Relaxed structures: Fd-3m Mg2GeO4(111) on Pbcn CaNb2O6(100)

2 cells of Mg2GeO4(111) on 2 of CaNb2O6(100), with [1-10] along [010]; the film is strained by +3.4% and −1.3% in the plane and −0.4% along its normal. The learned potential PET-MAD placed the film on the substrate, for up to three pairs of terminations. DFT then relaxed up to 6 Å on each side of the interface, with the rest of the substrate held and the rest of the film rigid, and the same atoms of each slab alone.

The strained slab of Fd-3m Mg2GeO4(111) alone (16 Ge, 32 Mg and 64 O atoms), relaxed in r2SCAN+rVV10:
112
Lattice="0 5.7365 0 -10.4126 0 0 0 0 32" pbc="T T F"
Mg -2.169 2.265 7.101
Mg -7.109 1.34 7.161
O -0.319 2.131 7.415
O -3.144 0.711 7.454
O -5.801 5.358 7.542
O -8.124 3.079 7.594
O -0.338 4.72 7.585
O -5.495 2.212 7.675
O -3.079 3.555 8.036
O -8.288 0.226 8.08
Mg -10.088 0.602 8.232
Ge -9.726 3.408 8.187
Mg -2.087 5.125 8.233
Ge -4.724 0.756 8.273
Mg -6.352 3.748 8.522
Ge -8.018 0.412 9.805
Ge -3.028 3.265 9.775
O -9.807 3.357 9.994
O -4.587 0.528 10.057
O -2.034 1.872 10.108
O -9.781 0.482 10.181
O -7.189 1.884 10.164
O -4.717 3.369 10.175
O -7.147 4.688 10.183
O -2.066 4.736 10.167
Mg -0.326 1.909 11.246
Mg -2.866 0.476 11.284
Mg -5.514 1.927 11.288
Mg -8.068 3.306 11.289
Mg -5.487 4.776 11.324
Mg -0.312 4.785 11.262
O -6.387 0.472 12.498
O -1.151 0.475 12.476
O -8.96 1.921 12.486
O -3.74 1.911 12.481
O -6.357 3.343 12.476
O -1.181 3.341 12.498
O -8.947 4.779 12.481
O -3.753 4.789 12.486
Ge -8.081 0.482 13.078
Ge -2.875 3.35 13.078
Mg -4.617 0.478 13.67
Mg -9.823 3.346 13.67
Ge -1.153 0.476 14.262
Ge -6.359 3.344 14.262
O -2.846 0.486 14.842
O -8.053 3.354 14.842
O -8.082 0.483 14.864
O -5.481 1.905 14.854
O -0.285 1.914 14.858
O -2.876 3.351 14.864
O -5.491 4.782 14.858
O -0.274 4.773 14.854
Mg -6.352 0.479 16.033
Mg -8.954 1.913 16.033
Mg -3.75 1.913 16.033
Mg -1.145 3.347 16.033
Mg -8.956 4.781 16.033
Mg -3.748 4.781 16.033
O -9.858 0.472 17.224
O -4.622 0.475 17.202
O -7.211 1.911 17.207
O -2.018 1.921 17.213
O -9.828 3.343 17.202
O -4.652 3.341 17.224
O -7.224 4.789 17.213
O -2.005 4.779 17.207
Ge -1.139 0.482 17.804
Ge -6.346 3.35 17.804
Mg -8.087 0.478 18.396
Mg -2.881 3.346 18.396
Ge -4.623 0.476 18.988
Ge -9.83 3.344 18.988
O -6.317 0.486 19.569
O -1.14 0.483 19.59
O -8.952 1.905 19.58
O -3.756 1.914 19.584
O -6.347 3.351 19.59
O -1.111 3.354 19.569
O -8.962 4.782 19.584
O -3.745 4.773 19.58
Mg -4.629 3.341 20.726
Mg -9.843 0.53 20.794
Mg -7.222 1.947 20.764
Mg -1.985 1.89 20.82
Mg -1.98 4.761 20.759
Mg -7.162 4.785 20.866
O -5.455 1.833 21.723
O -2.796 0.393 21.934
O -8.074 3.358 21.908
O -0.311 4.875 21.917
O -0.268 1.991 21.965
O -2.94 3.285 21.986
O -5.448 4.699 21.986
O -8.095 0.498 22.112
Ge -4.512 0.417 22.287
Ge -9.768 3.449 22.329
Mg -1.179 0.177 23.511
Mg -5.701 2.567 23.487
Ge -2.891 3.201 23.784
Ge -8.208 0.691 23.883
O -4.664 0.916 23.95
O -9.671 3.709 24.071
O -2.137 1.716 24.361
O -9.826 0.9 24.525
O -7.228 2.033 24.497
O -4.461 3.613 24.506
O -1.758 4.304 24.504
Mg -0.548 2.594 24.843
O -7.227 5.21 24.802
Mg -8.083 3.592 24.926
Mg -5.311 5.243 24.913
